Relaxed surfaces of SiCo3Mn2 (P-3m1)

Miller indices refer to the conventional cell with roughly a = 4.0 Å, c = 4.9 Å. A slab's termination, or an adsorbate's site, needn't be the most stable one. Unless it was free, the lattice is the bulk crystal's, which may come from another functional.

A (01-12) slab (15 Co, 10 Mn and 5 Si atoms, net moment 46.1 μB), relaxed in RPBE:
30
Lattice="4.0239 0 0 0 8.5513 0 0 0 22.3762" pbc="T T F"
Mn 2.012 2.871 7.052
Mn 2.012 8.499 7.084
Co 0 4.398 7.206
Si 2.012 5.725 7.243
Co 0 1.353 7.256
Co 0 7.055 7.27
Mn 0 2.835 9.122
Co 2.012 1.41 9.162
Co 2.012 4.261 9.184
Mn 0 5.694 9.201
Co 2.012 7.137 9.19
Si 0 8.544 9.184
Mn 2.012 0.017 11.169
Co 0 1.444 11.174
Si 2.012 2.84 11.188
Co 0 4.237 11.202
Mn 2.012 5.663 11.207
Co 0 7.116 11.188
Co 2.012 1.419 13.192
Co 2.012 4.271 13.214
Si 0 5.688 13.193
Co 2.012 7.095 13.186
Mn 0 8.538 13.175
Mn 0 2.845 13.254
Co 0 4.328 15.121
Co 0 7.177 15.106
Si 2.012 8.507 15.133
Co 0 1.283 15.171
Mn 2.012 2.81 15.324
Mn 2.012 5.733 15.292

A (01-12) slab with O added as an adsorbate (30 Co, 20 Mn, 1 O and 10 Si atoms, net moment 90.7 μB), relaxed in RPBE with the first 36 atoms held:
61
Lattice="8.0479 0 0 0 8.5513 0 0 0 22.3762" pbc="T T F"
Mn 2.012 2.871 5.802
Mn 6.036 2.871 5.802
Mn 2.012 8.499 5.834
Mn 6.036 8.499 5.834
Co 0 1.353 6.006
Co 4.024 1.353 6.006
Co 0 4.398 5.956
Co 4.024 4.398 5.956
Si 2.012 5.725 5.993
Si 6.036 5.725 5.993
Co 0 7.055 6.02
Co 4.024 7.055 6.02
Co 2.012 1.41 7.912
Co 6.036 1.41 7.912
Mn 0 2.835 7.872
Mn 4.024 2.835 7.872
Co 2.012 4.261 7.934
Co 6.036 4.261 7.934
Co 2.012 7.137 7.94
Co 6.036 7.137 7.94
Si 0 8.544 7.934
Si 4.024 8.544 7.934
Mn 0 5.694 7.951
Mn 4.024 5.694 7.951
Mn 2.012 0.017 9.919
Mn 6.036 0.017 9.919
Co 0 1.444 9.924
Co 4.024 1.444 9.924
Si 2.012 2.84 9.938
Si 6.036 2.84 9.938
Co 0 7.116 9.938
Co 4.024 7.116 9.938
Co 0 4.237 9.952
Co 4.024 4.237 9.952
Mn 2.012 5.663 9.957
Mn 6.036 5.663 9.957
Co 6.041 1.416 11.939
Si 0.009 5.688 11.938
Co 2.014 7.086 11.944
Co 6.041 7.096 11.933
Mn 0.006 8.537 11.923
Mn 4.024 8.537 11.912
Co 2.014 1.426 11.959
Mn 0.003 2.845 11.997
Mn 4.03 2.839 11.997
Co 2.019 4.274 11.964
Co 6.031 4.273 11.982
Si 4.027 5.688 11.95
Co 0.016 7.159 13.841
Co 4.023 7.192 13.831
Co 0.016 1.287 13.908
Co 4.022 1.266 13.895
Co 4.045 4.31 13.894
Co 8.015 4.322 13.868
Si 2.004 8.501 13.891
Si 6.054 8.504 13.882
Mn 6.038 5.746 14.047
Mn 2.022 2.795 14.118
Mn 6.043 2.793 14.077
Mn 2.026 5.748 14.097
O 2.601 4.28 15.124

A (01-12) slab with O added as an adsorbate (30 Co, 20 Mn, 1 O and 10 Si atoms, net moment 91.9 μB), relaxed in RPBE with the first 36 atoms held:
61
Lattice="8.0479 0 0 0 8.5513 0 0 0 22.3762" pbc="T T F"
Mn 2.012 2.871 5.802
Mn 6.036 2.871 5.802
Mn 2.012 8.499 5.834
Mn 6.036 8.499 5.834
Co 0 1.353 6.006
Co 4.024 1.353 6.006
Co 0 4.398 5.956
Co 4.024 4.398 5.956
Si 2.012 5.725 5.993
Si 6.036 5.725 5.993
Co 0 7.055 6.02
Co 4.024 7.055 6.02
Co 2.012 1.41 7.912
Co 6.036 1.41 7.912
Mn 0 2.835 7.872
Mn 4.024 2.835 7.872
Co 2.012 4.261 7.934
Co 6.036 4.261 7.934
Co 2.012 7.137 7.94
Co 6.036 7.137 7.94
Si 0 8.544 7.934
Si 4.024 8.544 7.934
Mn 0 5.694 7.951
Mn 4.024 5.694 7.951
Mn 2.012 0.017 9.919
Mn 6.036 0.017 9.919
Co 0 1.444 9.924
Co 4.024 1.444 9.924
Si 2.012 2.84 9.938
Si 6.036 2.84 9.938
Co 0 7.116 9.938
Co 4.024 7.116 9.938
Co 0 4.237 9.952
Co 4.024 4.237 9.952
Mn 2.012 5.663 9.957
Mn 6.036 5.663 9.957
Co 2.012 1.416 11.942
Co 6.036 1.425 11.94
Co 2.012 7.103 11.926
Co 6.036 7.09 11.932
Mn 4.028 8.537 11.913
Mn 8.044 8.537 11.913
Mn 0 2.848 12.008
Mn 4.024 2.848 12.008
Co 2.012 4.277 11.959
Co 6.036 4.274 11.998
Si 0.005 5.678 11.961
Si 4.019 5.678 11.961
Co 0.004 7.178 13.839
Co 4.02 7.178 13.839
Co 0 1.27 13.907
Co 4.024 1.27 13.907
Si 2.012 8.507 13.891
Si 6.036 8.503 13.87
Co 0.073 4.299 13.951
Co 3.951 4.299 13.951
Mn 6.036 5.725 14.042
Mn 2.012 2.683 14.094
Mn 6.036 2.793 14.08
Mn 2.012 5.829 14.052
O 2.012 4.268 15.077

A (01-12) slab (30 Co, 20 Mn and 10 Si atoms, net moment 91.7 μB), relaxed in RPBE with the first 36 atoms held:
60
Lattice="8.0479 0 0 0 8.5513 0 0 0 22.3762" pbc="T T F"
Mn 2.012 2.871 5.802
Mn 6.036 2.871 5.802
Mn 2.012 8.499 5.834
Mn 6.036 8.499 5.834
Co 0 1.353 6.006
Co 4.024 1.353 6.006
Co 0 4.398 5.956
Co 4.024 4.398 5.956
Si 2.012 5.725 5.993
Si 6.036 5.725 5.993
Co 0 7.055 6.02
Co 4.024 7.055 6.02
Co 2.012 1.41 7.912
Co 6.036 1.41 7.912
Mn 0 2.835 7.872
Mn 4.024 2.835 7.872
Co 2.012 4.261 7.934
Co 6.036 4.261 7.934
Co 2.012 7.137 7.94
Co 6.036 7.137 7.94
Si 0 8.544 7.934
Si 4.024 8.544 7.934
Mn 0 5.694 7.951
Mn 4.024 5.694 7.951
Mn 2.012 0.017 9.919
Mn 6.036 0.017 9.919
Co 0 1.444 9.924
Co 4.024 1.444 9.924
Si 2.012 2.84 9.938
Si 6.036 2.84 9.938
Co 0 7.116 9.938
Co 4.024 7.116 9.938
Co 0 4.237 9.952
Co 4.024 4.237 9.952
Mn 2.012 5.663 9.957
Mn 6.036 5.663 9.957
Co 2.013 1.418 11.943
Co 6.037 1.418 11.943
Si 0.001 5.686 11.942
Si 4.025 5.685 11.942
Co 2.013 7.095 11.936
Co 6.037 7.095 11.935
Mn 0.001 8.538 11.924
Mn 4.025 8.538 11.924
Mn 0.001 2.845 12.005
Mn 4.025 2.845 12.005
Co 2.013 4.272 11.966
Co 6.037 4.272 11.966
Co 0.001 1.28 13.918
Co 4.026 1.281 13.919
Co 0.001 4.328 13.871
Co 4.026 4.326 13.873
Co 0.002 7.174 13.852
Co 4.026 7.176 13.852
Si 2.013 8.504 13.887
Si 6.039 8.503 13.886
Mn 2.014 5.736 14.042
Mn 6.038 5.736 14.042
Mn 2.013 2.807 14.074
Mn 6.038 2.809 14.075
